Relaxed surfaces of WB (I41/amd)

Miller indices refer to the conventional cell with roughly a = 3.1 Å, c = 16.9 Å. A slab's termination, or an adsorbate's site, needn't be the most stable one. Unless it was free, the lattice is the bulk crystal's, which may come from another functional.

A (110) slab (16 B and 16 W atoms), relaxed in RPBE:
32
Lattice="4.4634 0 0 -2.2317 8.5229 0 0 0 22.5509" pbc="T T F"
B 1.695 0.616 7.401
B -0.579 3.646 7.401
W 3.905 1.267 7.591
W 1.674 2.995 7.591
B 2.826 4.985 7.932
B 0.522 7.799 7.932
W 0.574 5.459 8.478
W -1.69 7.325 8.478
B 3.912 0.553 9.686
W 1.693 1.268 9.694
W -0.577 2.994 9.694
B 1.667 3.708 9.686
B 0.566 4.818 10.641
B -1.682 7.966 10.641
W 2.8 5.501 10.669
W 0.548 7.283 10.669
B 1.682 0.557 11.91
W 3.916 1.24 11.882
W 1.663 3.022 11.882
B -0.566 3.705 11.91
B 2.796 4.815 12.865
W 0.577 5.529 12.857
W -1.693 7.255 12.857
B 0.552 7.969 12.865
W 1.69 1.198 14.073
W -0.574 3.064 14.073
B 3.942 0.724 14.619
B 1.637 3.538 14.619
W 2.79 5.528 14.96
W 0.558 7.256 14.96
B 0.579 4.877 15.15
B -1.695 7.907 15.15

A (110) slab with H added as an adsorbate (32 B, 1 H and 32 W atoms), relaxed in RPBE with the first 32 atoms held:
65
Lattice="2.2317 8.5229 0 -8.9267 0 0 0 0 22.5509" pbc="T T F"
B -7.231 0.616 6.151
B -2.768 0.616 6.151
B -5.043 3.646 6.151
B -0.579 3.646 6.151
W -5.021 1.267 6.341
W -0.558 1.267 6.341
W -7.253 2.995 6.341
W -2.79 2.995 6.341
B -6.101 4.985 6.682
B -1.637 4.985 6.682
B -3.942 7.799 6.682
B 0.522 7.799 6.682
W -3.889 5.459 7.228
W 0.574 5.459 7.228
W -6.153 7.325 7.228
W -1.69 7.325 7.228
B -5.015 0.553 8.436
B -0.552 0.553 8.436
W -7.234 1.268 8.444
W -2.771 1.268 8.444
W -5.04 2.994 8.444
W -0.577 2.994 8.444
B -7.259 3.708 8.436
B -2.796 3.708 8.436
B -3.897 4.818 9.391
B 0.566 4.818 9.391
W -6.127 5.501 9.419
W -1.663 5.501 9.419
W -3.916 7.283 9.419
W 0.548 7.283 9.419
B -6.146 7.966 9.391
B -1.682 7.966 9.391
W -5.012 1.242 10.627
W -0.546 1.247 10.631
W -7.268 3.024 10.631
W -2.803 3.024 10.634
B -7.245 0.557 10.661
B -2.78 0.552 10.658
B -5.03 3.711 10.662
B -0.575 3.709 10.67
B -6.13 4.82 11.61
B -1.671 4.817 11.625
W -3.867 5.524 11.619
W 0.56 5.525 11.62
W -6.157 7.261 11.603
W -1.699 7.262 11.59
B -3.918 7.974 11.619
B 0.549 7.971 11.618
W -7.247 1.202 12.826
W -2.775 1.194 12.821
W -5.045 3.065 12.828
W -0.578 3.063 12.834
B -4.985 0.703 13.335
B -0.529 0.728 13.394
B -7.292 3.526 13.389
B -2.83 3.537 13.379
W -6.14 5.523 13.7
W -3.91 7.251 13.708
W 0.555 7.253 13.709
W -1.671 5.509 13.82
B -3.901 4.863 13.906
B 0.587 4.867 13.907
B -6.159 7.912 13.901
B -1.698 7.894 13.884
H -1.716 5.293 15.562

A (110) slab with H added as an adsorbate (32 B, 1 H and 32 W atoms), relaxed in RPBE with the first 32 atoms held:
65
Lattice="2.2317 8.5229 0 -8.9267 0 0 0 0 22.5509" pbc="T T F"
B -7.231 0.616 6.151
B -2.768 0.616 6.151
B -5.043 3.646 6.151
B -0.579 3.646 6.151
W -5.021 1.267 6.341
W -0.558 1.267 6.341
W -7.253 2.995 6.341
W -2.79 2.995 6.341
B -6.101 4.985 6.682
B -1.637 4.985 6.682
B -3.942 7.799 6.682
B 0.522 7.799 6.682
W -3.889 5.459 7.228
W 0.574 5.459 7.228
W -6.153 7.325 7.228
W -1.69 7.325 7.228
B -5.015 0.553 8.436
B -0.552 0.553 8.436
W -7.234 1.268 8.444
W -2.771 1.268 8.444
W -5.04 2.994 8.444
W -0.577 2.994 8.444
B -7.259 3.708 8.436
B -2.796 3.708 8.436
B -3.897 4.818 9.391
B 0.566 4.818 9.391
W -6.127 5.501 9.419
W -1.663 5.501 9.419
W -3.916 7.283 9.419
W 0.548 7.283 9.419
B -6.146 7.966 9.391
B -1.682 7.966 9.391
W -5.005 1.246 10.63
W -0.547 1.225 10.631
W -7.264 3.036 10.631
W -2.806 3.016 10.63
B -7.242 0.552 10.656
B -2.775 0.551 10.664
B -5.036 3.711 10.664
B -0.569 3.709 10.656
B -6.132 4.822 11.641
B -1.672 4.816 11.609
W -3.891 5.524 11.611
W 0.572 5.535 11.607
W -6.151 7.249 11.607
W -1.689 7.26 11.611
B -3.907 7.968 11.609
B 0.553 7.962 11.641
W -7.233 1.203 12.815
W -2.774 1.188 12.835
W -5.037 3.074 12.835
W -0.578 3.058 12.815
B -4.983 0.724 13.376
B -0.523 0.731 13.367
B -7.288 3.53 13.367
B -2.828 3.537 13.376
W -1.677 5.516 13.706
W -3.903 7.268 13.706
B 0.525 4.808 13.833
W -6.166 5.556 13.77
W 0.587 7.229 13.77
B -6.104 7.977 13.833
B -3.891 4.877 13.902
B -1.688 7.908 13.902
H 1.674 6.392 15.13

A (110) slab with H added as an adsorbate (32 B, 1 H and 32 W atoms), relaxed in RPBE with the first 32 atoms held:
65
Lattice="2.2317 8.5229 0 -8.9267 0 0 0 0 22.5509" pbc="T T F"
B -7.231 0.616 6.151
B -2.768 0.616 6.151
B -5.043 3.646 6.151
B -0.579 3.646 6.151
W -5.021 1.267 6.341
W -0.558 1.267 6.341
W -7.253 2.995 6.341
W -2.79 2.995 6.341
B -6.101 4.985 6.682
B -1.637 4.985 6.682
B -3.942 7.799 6.682
B 0.522 7.799 6.682
W -3.889 5.459 7.228
W 0.574 5.459 7.228
W -6.153 7.325 7.228
W -1.69 7.325 7.228
B -5.015 0.553 8.436
B -0.552 0.553 8.436
W -7.234 1.268 8.444
W -2.771 1.268 8.444
W -5.04 2.994 8.444
W -0.577 2.994 8.444
B -7.259 3.708 8.436
B -2.796 3.708 8.436
B -3.897 4.818 9.391
B 0.566 4.818 9.391
W -6.127 5.501 9.419
W -1.663 5.501 9.419
W -3.916 7.283 9.419
W 0.548 7.283 9.419
B -6.146 7.966 9.391
B -1.682 7.966 9.391
W -5.005 1.244 10.63
W -0.544 1.235 10.628
W -7.263 3.032 10.637
W -2.801 3.023 10.627
B -7.241 0.557 10.662
B -2.776 0.554 10.661
B -5.027 3.717 10.658
B -0.568 3.714 10.655
B -6.124 4.823 11.635
B -1.664 4.819 11.613
W -3.877 5.531 11.608
W 0.575 5.532 11.631
W -6.152 7.252 11.604
W -1.692 7.258 11.605
B -3.912 7.969 11.61
B 0.552 7.964 11.62
W -7.231 1.195 12.822
W -2.765 1.193 12.829
W -5.021 3.067 12.818
W -0.575 3.07 12.818
B -7.274 3.562 13.241
B -4.986 0.736 13.376
B -0.507 0.757 13.385
B -2.821 3.541 13.37
W -6.123 5.542 13.741
W -1.683 5.531 13.707
W -3.905 7.263 13.707
W 0.559 7.302 13.721
B 0.566 4.844 13.895
B -3.888 4.873 13.903
B -6.15 7.94 13.881
B -1.699 7.918 13.902
H 1.27 5.512 14.909

A (110) slab with OH added as an adsorbate (32 B, 1 H, 1 O and 32 W atoms), relaxed in RPBE with the first 32 atoms held:
66
Lattice="2.2317 8.5229 0 -8.9267 0 0 0 0 22.5509" pbc="T T F"
B -7.231 0.616 6.151
B -2.768 0.616 6.151
B -5.043 3.646 6.151
B -0.579 3.646 6.151
W -5.021 1.267 6.341
W -0.558 1.267 6.341
W -7.253 2.995 6.341
W -2.79 2.995 6.341
B -6.101 4.985 6.682
B -1.637 4.985 6.682
B -3.942 7.799 6.682
B 0.522 7.799 6.682
W -3.889 5.459 7.228
W 0.574 5.459 7.228
W -6.153 7.325 7.228
W -1.69 7.325 7.228
B -5.015 0.553 8.436
B -0.552 0.553 8.436
W -7.234 1.268 8.444
W -2.771 1.268 8.444
W -5.04 2.994 8.444
W -0.577 2.994 8.444
B -7.259 3.708 8.436
B -2.796 3.708 8.436
B -3.897 4.818 9.391
B 0.566 4.818 9.391
W -6.127 5.501 9.419
W -1.663 5.501 9.419
W -3.916 7.283 9.419
W 0.548 7.283 9.419
B -6.146 7.966 9.391
B -1.682 7.966 9.391
W -0.547 1.241 10.627
W -5.011 1.25 10.629
W -7.267 3.035 10.647
W -2.802 3.027 10.626
B -7.246 0.554 10.657
B -2.783 0.561 10.661
B -5.036 3.718 10.662
B -0.568 3.716 10.652
B -1.67 4.823 11.607
W -3.915 5.524 11.621
W 0.595 5.523 11.618
W -6.166 7.254 11.596
W -1.697 7.265 11.596
B -3.92 7.972 11.609
B 0.54 7.969 11.61
B -6.137 4.82 11.668
W -7.233 1.191 12.818
W -2.788 1.206 12.824
W -5.017 3.066 12.82
W -0.593 3.068 12.811
B -7.283 3.618 13.22
B -0.519 0.719 13.338
B -4.994 0.742 13.399
B -2.82 3.517 13.404
W -1.683 5.53 13.691
W -3.914 7.262 13.696
W 0.555 7.262 13.696
B -3.859 4.855 13.885
B 0.528 4.875 13.867
B -6.167 7.903 13.884
B -1.697 7.916 13.888
W -6.134 5.504 13.994
O -6.162 5.227 15.903
H -7.006 5.113 16.368
